Relaxed structures from a DFT study of SiMe3Cl adsorbed on β-Si3N4(0001) with 6.0 NH2 and 6.0 NH per nm²

They can include metastable forms and reference structures, such as a clean host or a free molecule. Learned potentials proposed many of the starting structures, and made any amorphous part.

A slab (C3ClH54N69Si46), relaxed in r2SCAN+rVV10 with the first 60 atoms held:
173
Lattice="13.1581 0 0 -6.5791 11.3953 0 0 0 30" pbc="T T F"
H 10.907 0.976 5
H 6.859 1.361 5
H 1.971 1.461 5
H 4.328 4.775 5
H 0.28 5.159 5
H 8.55 5.26 5
H -2.251 8.573 5
H 6.859 8.957 5
H 1.971 9.058 5
H 4.546 1.866 5.36
H -0.657 2.727 5.36
H 9.268 3.005 5.359
H -2.033 5.664 5.36
H 5.922 6.525 5.36
H 2.689 6.803 5.359
H 4.546 9.463 5.36
H -0.657 10.323 5.36
H -3.89 10.602 5.359
N 8.772 0 6.197
Si 10.487 0.212 6.197
Si 7.731 1.379 6.197
Si 1.52 2.207 6.197
N -0.203 2.392 6.197
N 4.609 2.426 6.197
N 8.752 2.779 6.197
N 2.193 3.798 6.197
Si 3.908 4.011 6.197
Si 1.152 5.177 6.197
Si 8.099 6.006 6.197
N -1.97 6.225 6.197
N 6.376 6.191 6.197
N 2.173 6.577 6.197
N -4.386 7.597 6.197
Si -2.672 7.809 6.197
Si 7.731 8.975 6.197
Si 1.52 9.804 6.197
N -0.203 9.989 6.197
N 4.609 10.023 6.197
N -4.406 10.375 6.197
N 4.386 0 7.649
N 10.985 1.02 7.649
N 1.97 1.372 7.649
N 6.782 1.406 7.649
Si 5.059 1.591 7.649
Si -1.152 2.42 7.649
Si 9.251 3.586 7.649
N -2.193 3.799 7.649
N 4.406 4.818 7.649
N 0.203 5.205 7.649
N 8.549 5.171 7.649
Si -1.52 5.389 7.649
Si 5.427 6.218 7.649
Si 2.672 7.384 7.649
N 4.386 7.597 7.649
N -2.173 8.617 7.649
N 1.97 8.969 7.649
N 6.782 9.003 7.649
Si 5.059 9.188 7.649
Si -1.152 10.017 7.649
Si -3.908 11.183 7.649
N 8.772 0.001 9.132
Si 10.493 0.201 9.102
Si 7.738 1.391 9.102
Si 1.506 2.208 9.101
N -0.219 2.392 9.095
N 4.617 2.413 9.095
N 8.76 2.792 9.095
N 2.193 3.799 9.131
Si 3.914 3.999 9.102
Si 1.159 5.189 9.102
Si 8.085 6.007 9.102
N -1.962 6.211 9.095
N 6.36 6.19 9.095
N 2.181 6.591 9.095
N -4.386 7.597 9.129
Si -2.665 7.797 9.101
Si 7.738 8.987 9.102
Si 1.506 9.805 9.102
N -0.219 9.99 9.095
N 4.617 10.01 9.095
N -4.399 10.389 9.095
N 10.991 1.003 10.558
N 1.952 1.376 10.555
N 6.795 1.419 10.557
Si 5.075 1.587 10.557
Si -1.164 2.409 10.556
Si 9.245 3.603 10.557
N -2.194 3.799 10.649
N 4.41 4.802 10.556
N 0.215 5.219 10.557
N 8.532 5.175 10.556
Si -1.505 5.386 10.557
Si 5.417 6.207 10.557
Si 2.668 7.401 10.556
N 4.387 7.597 10.649
N -2.168 8.6 10.555
N 1.953 8.974 10.556
N 6.794 9.018 10.555
Si 5.075 9.184 10.556
Si -1.163 10.005 10.556
Si -3.913 11.197 10.557
N 4.385 0 10.652
N -0.157 2.423 11.938
N 4.562 2.454 11.938
N 8.75 2.727 11.94
N 6.422 6.214 11.939
N -2.015 6.251 11.939
N 2.174 6.526 11.939
N -0.156 10.017 11.937
N 4.559 10.048 11.938
N -4.406 10.321 11.941
Si 10.477 0.228 12.02
Si 7.723 1.364 12.02
Si 1.538 2.215 12.013
Si 3.898 4.028 12.02
Si 1.144 5.165 12.019
Si 8.118 6.008 12.021
Si -2.681 7.823 12.018
Si 7.721 8.956 12.02
Si 1.538 9.807 12.019
N 8.772 0.002 12.186
N 2.193 3.802 12.184
N -4.385 7.597 12.175
H 4.145 1.823 12.621
H 9.503 2.689 12.626
H -0.495 3.104 12.618
H -2.436 5.62 12.62
H 2.931 6.48 12.62
H 6.086 6.895 12.62
H 4.136 9.415 12.616
H -3.634 10.249 12.604
H -0.497 10.691 12.621
N 10.922 1.127 13.429
N 6.719 1.293 13.429
N 2.102 1.373 13.416
N 4.337 4.929 13.428
N 0.143 5.093 13.428
N 8.684 5.187 13.432
N -2.244 8.73 13.421
N 6.72 8.876 13.422
N 2.099 8.975 13.428
H 1.799 0.413 13.508
H 11.902 1.337 13.555
H 6.057 2.044 13.558
H 8.365 4.243 13.59
H 5.316 5.14 13.563
H -0.529 5.834 13.56
H 1.785 8.024 13.561
H -1.263 8.924 13.562
H 6.024 9.594 13.558
H 10.499 0.799 14.286
H 7.22 1.091 14.283
H 1.99 1.884 14.28
H 3.902 4.611 14.282
H 0.642 4.888 14.283
H 8.65 5.741 14.277
H -2.692 8.423 14.275
H 7.193 8.627 14.28
H 2.034 9.511 14.281
H -2.805 10.979 14.926
H -5.992 10.984 15.255
C -2.746 11.079 16.011
H 3.915 0.749 16.245
H -1.827 10.592 16.343
C -5.831 11.104 16.328
Cl -4.305 8.31 16.386
H 0.732 0.779 16.556
H 6.488 10.638 16.849
Si -4.22 10.352 16.872
C -4.035 10.432 18.721
H -3.117 9.938 19.043
H 2.586 0.077 19.054
H -4.874 9.949 19.224

A slab (C3ClH54N69Si46), relaxed in r2SCAN+rVV10 with the first 60 atoms held:
173
Lattice="13.1581 0 0 -6.5791 11.3953 0 0 0 30" pbc="T T F"
H 10.907 0.976 5
H 6.859 1.361 5
H 1.971 1.461 5
H 4.328 4.775 5
H 0.28 5.159 5
H 8.55 5.26 5
H -2.251 8.573 5
H 6.859 8.957 5
H 1.971 9.058 5
H 4.546 1.866 5.36
H -0.657 2.727 5.36
H 9.268 3.005 5.359
H -2.033 5.664 5.36
H 5.922 6.525 5.36
H 2.689 6.803 5.359
H 4.546 9.463 5.36
H -0.657 10.323 5.36
H -3.89 10.602 5.359
N 8.772 0 6.197
Si 10.487 0.212 6.197
Si 7.731 1.379 6.197
Si 1.52 2.207 6.197
N -0.203 2.392 6.197
N 4.609 2.426 6.197
N 8.752 2.779 6.197
N 2.193 3.798 6.197
Si 3.908 4.011 6.197
Si 1.152 5.177 6.197
Si 8.099 6.006 6.197
N -1.97 6.225 6.197
N 6.376 6.191 6.197
N 2.173 6.577 6.197
N -4.386 7.597 6.197
Si -2.672 7.809 6.197
Si 7.731 8.975 6.197
Si 1.52 9.804 6.197
N -0.203 9.989 6.197
N 4.609 10.023 6.197
N -4.406 10.375 6.197
N 4.386 0 7.649
N 10.985 1.02 7.649
N 1.97 1.372 7.649
N 6.782 1.406 7.649
Si 5.059 1.591 7.649
Si -1.152 2.42 7.649
Si 9.251 3.586 7.649
N -2.193 3.799 7.649
N 4.406 4.818 7.649
N 0.203 5.205 7.649
N 8.549 5.171 7.649
Si -1.52 5.389 7.649
Si 5.427 6.218 7.649
Si 2.672 7.384 7.649
N 4.386 7.597 7.649
N -2.173 8.617 7.649
N 1.97 8.969 7.649
N 6.782 9.003 7.649
Si 5.059 9.188 7.649
Si -1.152 10.017 7.649
Si -3.908 11.183 7.649
N 8.772 0 9.131
Si 10.493 0.2 9.102
Si 7.738 1.391 9.101
Si 1.506 2.208 9.101
N -0.219 2.392 9.094
N 4.617 2.413 9.096
N 8.759 2.793 9.095
N 2.193 3.799 9.13
Si 3.914 3.999 9.102
Si 1.159 5.189 9.102
Si 8.085 6.006 9.102
N -1.962 6.212 9.095
N 6.36 6.19 9.095
N 2.181 6.591 9.095
N -4.386 7.597 9.131
Si -2.665 7.797 9.102
Si 7.738 8.987 9.102
Si 1.506 9.805 9.102
N -0.219 9.989 9.095
N 4.617 10.01 9.095
N -4.398 10.388 9.094
N 10.99 1.003 10.556
N 1.953 1.376 10.553
N 6.795 1.42 10.556
Si 5.075 1.588 10.558
Si -1.165 2.41 10.555
Si 9.246 3.603 10.556
N -2.194 3.8 10.648
N 4.411 4.8 10.557
N 0.215 5.219 10.556
N 8.531 5.175 10.557
Si -1.504 5.387 10.557
Si 5.416 6.206 10.558
Si 2.666 7.4 10.557
N -2.168 8.6 10.556
N 1.953 8.974 10.556
N 6.795 9.015 10.557
Si 5.075 9.183 10.557
Si -1.163 10.005 10.557
Si -3.911 11.198 10.555
N 4.387 0.001 10.651
N 4.385 7.596 10.65
N -0.159 2.424 11.935
N 4.561 2.453 11.943
N 8.755 2.725 11.938
N 6.421 6.217 11.94
N -2.014 6.253 11.94
N 2.17 6.526 11.939
N -0.156 10.017 11.938
N 4.565 10.049 11.939
N -4.403 10.319 11.935
Si 10.48 0.227 12.02
Si 7.728 1.361 12.015
Si 1.535 2.211 12.013
Si 3.895 4.027 12.02
Si 1.142 5.162 12.021
Si 8.116 6.007 12.021
Si -2.682 7.824 12.019
Si 7.723 8.959 12.019
Si 1.539 9.805 12.019
N 8.775 -0.001 12.182
N 2.191 3.799 12.178
N -4.386 7.596 12.184
H 4.139 1.819 12.62
H 9.513 2.679 12.619
H -0.497 3.104 12.616
H -2.427 5.62 12.624
H 2.926 6.482 12.622
H 6.078 6.888 12.625
H 4.151 9.417 12.623
H -3.643 10.271 12.614
H -0.496 10.692 12.622
N 10.918 1.13 13.428
N 6.728 1.293 13.427
N 2.078 1.367 13.423
N 4.326 4.933 13.427
N 0.147 5.082 13.43
N 8.678 5.175 13.428
N -2.244 8.731 13.427
N 6.727 8.895 13.431
N 2.099 8.975 13.428
H 1.735 0.418 13.498
H 11.896 1.342 13.563
H 6.076 2.054 13.556
H 8.368 4.223 13.562
H 5.305 5.127 13.583
H -0.518 5.824 13.589
H 1.787 8.024 13.566
H -1.263 8.928 13.564
H 6.063 9.644 13.565
H 10.49 0.806 14.284
H 7.242 1.105 14.277
H 1.881 1.876 14.277
H 3.865 4.636 14.275
H 0.627 4.817 14.279
H 8.616 5.71 14.283
H -2.681 8.413 14.28
H 7.229 8.689 14.284
H 2.045 9.513 14.281
H 4.379 2.389 15.091
H -3.399 11.036 15.189
H 5.628 1.872 16.226
C 4.633 2.318 16.151
C -3.336 10.975 16.277
H -2.448 10.386 16.526
H 4.679 3.326 16.567
H -4.212 10.443 16.653
Cl 1.534 2.236 16.816
Si 3.381 1.27 17.034
C 3.71 1.18 18.862
H 4.67 0.694 19.051
H 3.741 2.176 19.306
H 2.935 0.607 19.373
